Relaxed surfaces of CeNi2Si2 (I4/mmm)

Miller indices refer to the conventional cell with roughly a = 4.0 Å, c = 9.6 Å. A slab's termination, or an adsorbate's site, needn't be the most stable one. Unless it was free, the lattice is the bulk crystal's, which may come from another functional.

A (103) slab (5 Ce, 10 Ni and 10 Si atoms, net moment 3 μB), relaxed in r2SCAN:
25
Lattice="4.0313 0 0 -2.0157 7.6746 0 0 0 26.7507" pbc="T T F"
Ni 2.016 1.316 8.217
Si 0 6.767 8.256
Ce 2.016 4.525 8.401
Si 0 2.188 8.621
Ni 2.016 7.547 8.971
Ni 0 5.881 10.357
Si 0 3.621 10.609
Ce 2.016 1.32 10.903
Si 2.016 6.647 11.139
Ni 2.016 4.342 11.514
Ni 0 2.784 12.774
Si 0 0.489 13.077
Ce 0 5.82 13.375
Si 2.016 3.477 13.674
Ni 2.016 1.181 13.976
Ni 2.016 7.298 15.236
Si 2.016 4.993 15.612
Ce 0 2.646 15.848
Si 2.016 0.344 16.142
Ni 0 5.759 16.393
Ni 2.016 4.093 17.78
Si 2.016 1.778 18.13
Ce 2.016 7.115 18.35
Ni 0 2.649 18.534
Si 0 4.873 18.495

A (112) slab (5 Ce, 10 Ni and 10 Si atoms, net moment 3.4 μB), relaxed in r2SCAN:
25
Lattice="5.519 0 0 0 5.7012 0 0 0 26.6089" pbc="T T F"
Si 2.967 0 7.815
Ce 4.105 2.851 8.304
Ni 1.297 1.271 8.654
Ni 1.297 4.43 8.654
Si 4.998 0 9.107
Si 1.523 2.851 10.232
Ce 2.564 0 10.904
Ni 5.32 1.45 10.877
Ni 5.32 4.251 10.877
Si 3.609 2.851 11.479
Si 0.05 0 12.666
Ni 3.861 1.425 13.304
Ce 1.102 2.851 13.304
Ni 3.861 4.277 13.304
Si 2.153 0 13.943
Si 4.113 2.851 15.13
Ce 5.159 0 15.705
Ni 2.402 1.45 15.732
Ni 2.402 4.251 15.732
Si 0.681 2.851 16.377
Si 2.725 0 17.502
Ni 0.907 1.271 17.955
Ni 0.907 4.43 17.955
Ce 3.617 2.851 18.305
Si 4.756 0 18.794

A (001) slab (6 Ce, 12 Ni and 12 Si atoms, net moment 0.8 μB), relaxed in r2SCAN:
30
Lattice="4.0313 0 0 0 8.0627 0 0 0 29.7574" pbc="T T F"
Ce 0 8.035 7.966
Si 2.016 1.987 9.044
Si 2.016 6.036 9.015
Ni 0 2.061 10.117
Ni 2.016 4.022 10.124
Ni 0 5.999 10.119
Ni 2.016 8.033 10.155
Si 0 4.026 11.272
Si 0 8.059 11.259
Ce 2.016 2.005 12.529
Ce 2.016 6.048 12.525
Si 0 4.026 13.737
Si 0 8.058 13.723
Ni 2.016 0 14.88
Ni 0 2.003 14.878
Ni 2.016 4.044 14.879
Ni 0 6.047 14.878
Si 2.016 2.021 16.02
Si 2.016 6.052 16.034
Ce 0 4.042 17.229
Ce 0 8.061 17.233
Si 2.016 2.021 18.485
Si 2.016 6.051 18.498
Ni 2.016 0.048 19.638
Ni 0 2.025 19.633
Ni 2.016 3.986 19.641
Ni 0 6.076 19.602
Si 0 0.011 20.742
Si 0 4.06 20.714
Ce 2.016 6.075 21.792

A (102) slab (7 Ce, 14 Ni and 14 Si atoms, net moment 5.5 μB), relaxed in r2SCAN:
35
Lattice="4.0313 0 0 0 12.4233 0 0 0 26.2582" pbc="T T F"
Si 0 4.596 7.837
Ce 2.016 2.348 8.462
Ni 2.016 5.092 8.674
Ni 2.016 11.559 8.954
Si 0 0.069 9.201
Si 2.016 9.389 9.422
Ce 0 7.151 9.899
Ni 0 10.282 10.013
Ni 0 4.059 10.092
Si 0 1.879 10.842
Si 2.016 4.9 10.881
Ni 2.016 2.727 11.611
Ni 2.016 8.973 11.64
Ce 2.016 12.102 11.591
Si 0 9.833 12.325
Si 2.016 6.818 12.352
Ni 0 1.497 13.131
Ce 0 4.574 13.129
Ni 0 7.652 13.127
Si 2.016 2.33 13.907
Si 0 11.739 13.934
Ni 2.016 0.176 14.618
Ni 2.016 6.422 14.648
Ce 2.016 9.47 14.667
Si 2.016 4.249 15.377
Si 0 7.27 15.416
Ni 0 5.09 16.166
Ni 0 11.29 16.246
Ce 0 1.998 16.36
Si 2.016 12.183 16.836
Si 0 9.08 17.057
Ni 2.016 10.013 17.304
Ni 2.016 4.056 17.585
Ce 2.016 6.801 17.797
Si 0 4.553 18.422
